Relaxed structures: P42/mnm RuO2(100) on Fm-3m Ni(110)

2 cells of RuO2(100) on 3 of Ni(110), with [010] along [1-1-2]; the film is strained by −3.4% and −4.9% in the plane and +5.6% along its normal. The learned potential PET-MAD placed the film on the substrate, for up to three pairs of terminations. DFT then relaxed up to 6 Å on each side of the interface, with the rest of the substrate held and the rest of the film rigid, and the same atoms of each slab alone.

The interface (30 Ni, 24 O and 12 Ru atoms), relaxed in r2SCAN+rVV10:
66
Lattice="2.4529 3.469 0 -4.9059 3.469 0 0 0 40.32" pbc="T T F"
Ni -1.226 1.734 7.211
Ni 1.226 1.735 7.211
Ni -1.226 5.204 7.211
Ni 0 0 8.438
Ni -2.453 3.469 8.438
Ni 0 3.469 8.438
Ni -1.226 1.734 9.664
Ni 1.227 1.734 9.664
Ni -1.226 5.204 9.664
Ni 0 0 10.891
Ni -2.453 3.469 10.891
Ni 0 3.469 10.891
Ni -1.226 1.734 12.117
Ni 1.226 1.735 12.117
Ni -1.226 5.204 12.117
Ni -2.451 3.471 13.344
Ni 0.002 3.471 13.342
Ni 2.452 3.466 13.341
Ni -1.224 1.738 14.554
Ni -3.677 5.199 14.557
Ni -1.226 5.201 14.556
Ni -4.899 3.472 15.792
Ni -2.45 3.468 15.816
Ni 0.008 3.463 15.788
Ni -1.227 1.748 17.011
Ni -3.671 5.174 17.011
Ni -1.221 5.231 16.994
Ni -0.023 3.502 18.166
Ni 2.441 3.465 18.198
Ni -2.455 3.425 18.355
O 1.586 2.579 19.578
O -1.131 4.145 19.555
Ru 0.847 4.25 20.428
Ru -1.496 5.957 20.365
O 0.227 0.703 21.171
O -2.22 2.426 21.291
O 0.229 3.282 21.949
O -2.223 5.016 21.944
Ru 0.914 1.648 22.746
Ru -1.533 3.4 22.787
O -0.841 1.762 23.637
O -3.302 3.504 23.635
O 1.606 2.624 24.261
O -0.841 4.371 24.28
Ru 0.913 4.241 25.137
Ru -1.546 5.98 25.137
O 0.207 0.647 26.018
O -2.246 2.381 26.018
O 0.205 3.249 26.617
O -2.248 4.984 26.617
Ru 0.923 1.652 27.498
Ru -1.53 3.386 27.498
O -0.827 1.78 28.355
O -3.28 3.515 28.355
O 1.626 2.65 29.003
O -0.827 4.385 29.003
Ru 0.928 4.264 29.866
Ru -1.525 5.999 29.866
O 0.237 0.686 30.715
O -2.216 2.421 30.715
O 0.242 3.292 31.395
O -2.211 5.027 31.395
Ru 0.888 1.606 32.225
Ru -1.565 3.341 32.225
O -0.705 1.959 33.162
O -3.158 3.693 33.162

The strained slab of P42/mnm RuO2(100) alone (24 O and 12 Ru atoms), relaxed in r2SCAN+rVV10:
36
Lattice="2.4529 3.469 0 -4.9059 3.469 0 0 0 26.88" pbc="T T F"
O 1.78 2.851 6.587
O -0.672 4.587 6.585
Ru 0.881 4.182 7.565
Ru -1.571 5.916 7.566
O 0.244 0.678 8.378
O -2.208 2.414 8.377
O 0.234 3.266 9.069
O -2.219 5.001 9.07
Ru 0.926 1.643 9.925
Ru -1.527 3.378 9.925
O -0.839 1.75 10.774
O -3.291 3.484 10.774
O 1.614 2.617 11.431
O -0.838 4.352 11.43
Ru 0.911 4.224 12.293
Ru -1.542 5.958 12.293
O 0.209 0.629 13.166
O -2.244 2.364 13.166
O 0.207 3.232 13.766
O -2.246 4.966 13.766
Ru 0.925 1.634 14.647
Ru -1.528 3.369 14.647
O -0.825 1.763 15.504
O -3.278 3.498 15.504
O 1.628 2.633 16.152
O -0.825 4.367 16.152
Ru 0.93 4.247 17.015
Ru -1.523 5.982 17.015
O 0.239 0.669 17.864
O -2.214 2.403 17.864
O 0.244 3.275 18.544
O -2.209 5.009 18.544
Ru 0.89 1.589 19.374
Ru -1.563 3.324 19.374
O -0.703 1.942 20.311
O -3.156 3.676 20.311
